Relaxed crystal structures

NiPd (R-3m), relaxed in r2SCAN:
{"group": "R-3m", "cell": {"a": 2.68, "c": 12.673}, "sites": [["Ni", "3a", 0, 0, 0], ["Pd", "3b", 0, 0, 0.5]]}

TiNi (P-3), relaxed in r2SCAN:
{"group": "P-3", "cell": {"a": 7.222, "c": 5.313}, "sites": [["Ti", "1a", 0, 0, 0], ["Ti", "2d", "1/3", "2/3", 0.0513], ["Ti", "6g", 0.0145, 0.3464, 0.3489], ["Ni", "1b", 0, 0, 0.5], ["Ni", "2d", "1/3", "2/3", 0.5994], ["Ni", "6g", 0.0299, 0.3399, 0.8638]]}

UNi (I213), relaxed in r2SCAN:
{"group": "I2_13", "cell": {"a": 6.346}, "sites": [["U", "8a", 0.0424, 0.0424, 0.0424], ["Ni", "8a", 0.3017, 0.3017, 0.3017]]}

U (Cmcm), relaxed in r2SCAN:
{"group": "Cmcm", "cell": {"a": 2.764, "b": 5.858, "c": 4.842}, "sites": [["U", "4c", 0, 0.0956, 0.25]]}
